Relaxed structures from a DFT study of the aqueous equilibrium [Ge(C3H3O4)(OH)3(H2O)] + C3H4O4 ⇌ [Ge(C3H2O4)2(H2O)2] + 2 H2O; ligand, in any protonation state: malonate

They can include metastable forms and fragments. Learned potentials proposed many of the starting structures.

A dissolved species (6 C, 1 Ge, 10 H and 11 O atoms, singlet), relaxed in B3LYP-D4 in a continuum of water:
28
pbc="F F F"
Ge -0.974 -0.216 -0.205
O 2.573 1.509 0.319
C 2.858 1.332 1.495
O 4.098 1.413 1.948
C 1.867 1.013 2.594
C 0.465 0.991 2.034
O 0.223 -0.038 1.276
O -0.329 1.915 2.238
H 1.964 1.765 3.389
H 2.131 0.029 3.013
O 0.233 -1.503 -0.859
C -0.014 -2.368 -1.816
O 0.845 -3.157 -2.185
C -1.407 -2.395 -2.42
C -2.066 -1.056 -2.7
O -1.961 -0.108 -1.794
O -2.71 -0.872 -3.723
H -1.394 -2.992 -3.337
H -2.053 -2.91 -1.687
O -1.96 1.435 0.334
O 0.281 1.122 -1.091
O -2.148 -1.314 0.616
H -1.857 -1.53 1.515
H 4.713 1.623 1.217
H -2.89 1.247 0.555
H -1.507 1.783 1.174
H -0.109 1.987 -1.308
H 1.128 1.294 -0.593

A dissolved species (6 C, 1 Ge, 8 H and 10 O atoms, singlet), relaxed in B3LYP-D4 in a continuum of water:
25
pbc="F F F"
Ge -0.531 0.09 0.458
O 0.835 -1.177 0.38
C 0.98 -2.096 -0.554
O 1.918 -2.877 -0.517
C -0.023 -2.127 -1.692
C -1.479 -1.889 -1.342
O -1.767 -0.94 -0.465
O -2.374 -2.523 -1.875
H 0.268 -1.313 -2.382
H 0.069 -3.074 -2.233
O -0.036 1.048 -1.065
C 1.069 1.754 -1.203
O 1.308 2.336 -2.25
C 2.048 1.785 -0.044
C 1.466 1.898 1.351
O 0.398 1.173 1.644
O 1.979 2.606 2.201
H 2.596 0.825 -0.077
H 2.772 2.59 -0.2
O -1.181 -0.819 2.123
O -2.063 1.362 0.676
H -1.115 -0.299 2.946
H -2.086 -1.181 2.082
H -2.953 0.992 0.52
H -2.095 1.856 1.516

A dissolved species (6 C, 1 Ge, 8 H and 10 O atoms, singlet), relaxed in B3LYP-D4 in a continuum of water:
25
pbc="F F F"
Ge -0.158 0.85 0.628
O -1.575 -0.219 -0.018
C -1.655 -1.517 -0.155
O -2.616 -2.048 -0.69
C -0.495 -2.378 0.337
C 0.216 -1.884 1.552
O 0.434 -0.68 1.796
O 0.633 -2.803 2.367
H -0.832 -3.409 0.49
H 0.258 -2.39 -0.473
O 1.087 0.135 -0.601
C 1.072 0.295 -1.907
O 1.93 -0.226 -2.605
C -0.055 1.103 -2.519
C -0.478 2.357 -1.777
O -0.569 2.302 -0.465
O -0.761 3.382 -2.379
H 0.199 1.358 -3.553
H -0.938 0.439 -2.541
O -1.052 1.596 1.996
O 1.509 1.798 1.307
H -1.15 0.977 2.736
H 1.513 2.003 2.259
H 2.36 1.373 1.093
H 1.124 -2.417 3.123

A dissolved species (6 C, 1 Ge, 8 H and 10 O atoms, singlet), relaxed in B3LYP-D4 in a continuum of water:
25
pbc="F F F"
Ge 1.744 -0.193 -1.753
O -1.135 1.295 1.114
C -1.733 1.68 -0.003
O -2.81 1.256 -0.379
C -0.906 2.704 -0.768
C 0.473 2.133 -1.006
O 0.436 1.064 -1.816
O 1.498 2.54 -0.5
H -1.4 2.919 -1.723
H -0.816 3.621 -0.17
O -1.986 -1.007 2.197
C -1.173 -1.92 2.196
O -1.458 -3.131 2.646
C 0.25 -1.776 1.709
C 0.319 -1.42 0.242
O 1.511 -0.923 -0.104
O -0.587 -1.576 -0.551
H 0.818 -2.706 1.861
H 0.741 -0.984 2.294
O 3.377 0.436 -1.844
O 1.428 -1.395 -2.98
H 1.918 -1.235 -3.806
H 3.464 1.275 -1.355
H -2.382 -3.164 2.967
H -1.59 0.509 1.533

A dissolved species (6 C, 1 Ge, 10 H and 11 O atoms, singlet), relaxed in B3LYP-D4 in a continuum of water:
28
pbc="F F F"
Ge -0.964 0.162 -0.726
O -0.055 -1.615 2.594
C 1.115 -1.962 2.519
O 1.729 -2.567 3.527
C 2.032 -1.8 1.328
C 1.578 -0.759 0.322
O 0.389 -1.026 -0.166
O 2.273 0.195 0.008
H 3.048 -1.581 1.679
H 2.059 -2.783 0.824
O -0.314 1.575 0.325
C 0.202 2.694 -0.131
O 0.686 3.518 0.633
C 0.129 2.962 -1.624
C 0.465 1.812 -2.558
O -0.014 0.622 -2.279
O 1.135 1.999 -3.565
H 0.759 3.823 -1.869
H -0.92 3.236 -1.836
O -1.56 -1.511 -1.704
O -1.837 -0.474 0.973
O -2.52 0.898 -1.276
H 1.108 -2.69 4.271
H -2.526 -1.619 -1.778
H -1.191 -2.351 -1.376
H -2.603 -1.062 0.853
H -1.177 -0.946 1.562
H -3.026 1.25 -0.528

A dissolved species (6 C, 1 Ge, 8 H and 10 O atoms, singlet), relaxed in B3LYP-D4 in a continuum of water:
25
pbc="F F F"
Ge 0.212 -0.77 0.317
O 0.815 0.304 -1.1
C 0.591 0.091 -2.378
O 0.999 0.874 -3.224
C -0.142 -1.178 -2.775
C -1.334 -1.589 -1.931
O -1.241 -1.483 -0.622
O -2.345 -2.045 -2.447
H 0.594 -1.999 -2.69
H -0.448 -1.108 -3.824
O -1.111 0.729 0.712
C -0.813 1.876 1.088
O -1.736 2.771 1.276
C 0.584 2.338 1.331
C 1.525 1.293 1.914
O 1.385 0.045 1.537
O 2.406 1.627 2.688
H 0.991 2.617 0.341
H 0.585 3.238 1.956
O 1.25 -2.221 0.092
O -0.723 -1.549 1.942
H -0.121 -2.016 2.552
H -2.626 2.415 1.067
H -1.435 -2.178 1.721
H 2.138 -2.082 0.458

A dissolved species (6 C, 1 Ge, 10 H and 11 O atoms, singlet), relaxed in B3LYP-D4 in a continuum of water:
28
pbc="F F F"
Ge -1.238 -0.48 0.804
O 0.472 -1.156 1.3
C 0.979 -2.339 1.089
O 0.368 -3.288 0.6
C 2.425 -2.484 1.533
C 3.142 -1.157 1.587
O 3.59 -0.591 0.607
O 3.23 -0.654 2.818
H 2.413 -2.963 2.524
H 2.94 -3.149 0.828
O -0.457 0.867 -0.172
C -0.102 0.72 -1.44
O 0.107 -0.357 -1.967
C -0.035 2.042 -2.169
C -1.408 2.666 -2.334
O -1.468 3.746 -3.104
O -2.435 2.254 -1.821
H 0.424 1.912 -3.159
H 0.583 2.754 -1.596
O -1.934 -1.951 0.112
O -1.545 0.069 2.456
O -2.979 0.468 0.168
H 3.68 0.213 2.79
H -0.601 3.993 -3.475
H -1.255 -2.664 0.187
H -2.379 0.562 2.517
H -3.694 -0.134 -0.102
H -2.822 1.101 -0.584

A dissolved species (6 C, 1 Ge, 8 H and 10 O atoms, singlet), relaxed in B3LYP-D4 in a continuum of water:
25
pbc="F F F"
Ge -0.723 0.911 -0.702
O -2.177 0.691 -1.851
C -2.192 -0.044 -2.943
O -3.19 -0.112 -3.644
C -0.913 -0.773 -3.318
C -0.148 -1.422 -2.184
O 0.03 -0.716 -1.067
O 0.336 -2.533 -2.279
H -0.239 -0.014 -3.759
H -1.127 -1.523 -4.087
O -0.568 0.439 3.149
C 0.28 -0.436 3.188
O 0.458 -1.234 4.226
C 1.225 -0.751 2.043
C 1.702 0.506 1.368
O 1.069 1.134 0.516
O 2.873 0.918 1.779
H 2.077 -1.338 2.402
H 0.654 -1.346 1.313
O -1.738 1.021 0.722
O -0.083 2.319 -1.556
H -0.2 -1.033 4.921
H 0.725 2.659 -1.139
H 3.135 1.743 1.321
H -1.264 0.932 1.58

A dissolved species with 12 outer waters (6 C, 1 Ge, 34 H and 23 O atoms, singlet), relaxed in B3LYP-D4 in a continuum of water:
64
pbc="F F F"
Ge -1.119 -0.21 -0.269
O 1.946 2.2 -0.473
C 2.385 2.318 0.674
O 3.635 2.57 0.946
C 1.515 2.206 1.911
C 0.136 1.688 1.581
O 0.123 0.506 1.037
O -0.877 2.366 1.792
H 1.451 3.196 2.383
H 2.01 1.524 2.62
O 0.334 -1.278 -0.87
C 0.234 -2.356 -1.593
O 1.24 -2.959 -1.972
C -1.147 -2.881 -1.935
C -2.183 -1.857 -2.364
O -2.22 -0.707 -1.731
O -2.981 -2.107 -3.258
H -1.065 -3.655 -2.705
H -1.538 -3.353 -1.017
O -2.459 1.126 0.157
O -0.357 1.151 -1.474
O -1.832 -1.46 0.821
H -1.366 -1.582 1.689
H 4.23 2.638 0.11
H -3.439 0.847 0.26
H -2.145 1.682 0.92
H -0.987 1.909 -1.791
H 0.472 1.567 -1.122
O 3.535 0.95 -2.393
H 2.863 1.397 -1.833
H 3.235 1.064 -3.308
O 3.602 -1.617 -1.269
H 3.578 -0.755 -1.74
H 2.796 -2.095 -1.567
O -0.627 -1.986 3.186
H 0.171 -2.496 2.879
H -0.27 -1.191 3.609
O -1.909 3.012 -2.268
H -2.778 2.547 -2.312
H -1.94 3.599 -1.475
O 1.49 -3.32 2.17
H 1.998 -2.545 1.825
H 2.073 -3.744 2.838
O 5.238 2.638 -1.07
H 5.299 3.511 -1.491
H 4.782 2.06 -1.727
O -4.924 0.428 0.192
H -4.862 -0.565 0.268
H -5.46 0.725 0.943
O -1.626 4.544 0.005
H -1.348 3.902 0.687
H -2.411 4.975 0.377
O -4.381 -2.196 0.407
H -3.418 -2.003 0.562
H -4.415 -2.649 -0.449
O 2.664 -1.018 1.248
H 3.029 -1.209 0.349
H 1.822 -0.559 1.081
O -4.099 1.292 -2.499
H -3.466 0.554 -2.383
H -4.635 1.233 -1.688
O 3.083 -4.588 4.094
H 3.854 -5.026 3.7
H 3.461 -3.958 4.727

A dissolved species with 12 outer waters (6 C, 1 Ge, 32 H and 22 O atoms, singlet), relaxed in B3LYP-D4 in a continuum of water:
61
pbc="F F F"
Ge 0.791 0.076 0.456
O 2 -1.392 0.425
C 2.138 -2.297 -0.515
O 2.986 -3.173 -0.427
C 1.24 -2.207 -1.739
C -0.185 -1.765 -1.502
O -0.405 -0.748 -0.718
O -1.133 -2.32 -2.061
H 1.693 -1.448 -2.4
H 1.25 -3.165 -2.267
O 1.699 0.917 -1.002
C 2.928 1.372 -0.995
O 3.425 1.89 -1.989
C 3.756 1.217 0.27
C 3.035 1.456 1.577
O 1.841 0.951 1.727
O 3.559 2.084 2.494
H 4.102 0.168 0.289
H 4.636 1.863 0.208
O -0.111 -0.783 1.909
O -0.417 1.558 0.512
H 0.217 -0.6 2.852
H -1.136 -0.828 1.888
H -1.332 1.451 0.079
H -0.538 1.987 1.436
O -3.386 -1.223 -0.75
H -2.693 -1.664 -1.289
H -4.262 -1.544 -1.072
O 0.849 -0.399 4.287
H 0.32 -0.697 5.043
H 1.063 0.555 4.447
O -0.722 2.679 2.805
H -1.461 2.277 3.287
H 0.067 2.558 3.39
O 2.273 2.311 -4.545
H 1.458 1.789 -4.372
H 2.742 2.228 -3.69
O 1.503 2.245 4.371
H 2.31 2.267 3.802
H 1.706 2.764 5.164
O -2.121 2.209 -3.193
H -2.387 1.98 -2.271
H -1.932 3.16 -3.17
O -5.829 -2.094 -1.649
H -6.421 -2.391 -0.94
H -6.323 -1.389 -2.098
O -2.661 -1.002 1.869
H -3.091 -0.185 2.166
H -2.965 -1.129 0.934
O 3.051 -1.809 3.093
H 2.78 -1.712 2.161
H 2.344 -1.35 3.588
O -2.735 1.381 -0.635
H -3.432 1.865 -0.165
H -3.049 0.437 -0.702
O -0.824 -4.436 -3.873
H -1.523 -5.064 -3.637
H -0.921 -3.704 -3.226
O 0.201 0.754 -3.543
H -0.622 1.282 -3.411
H 0.659 0.788 -2.683
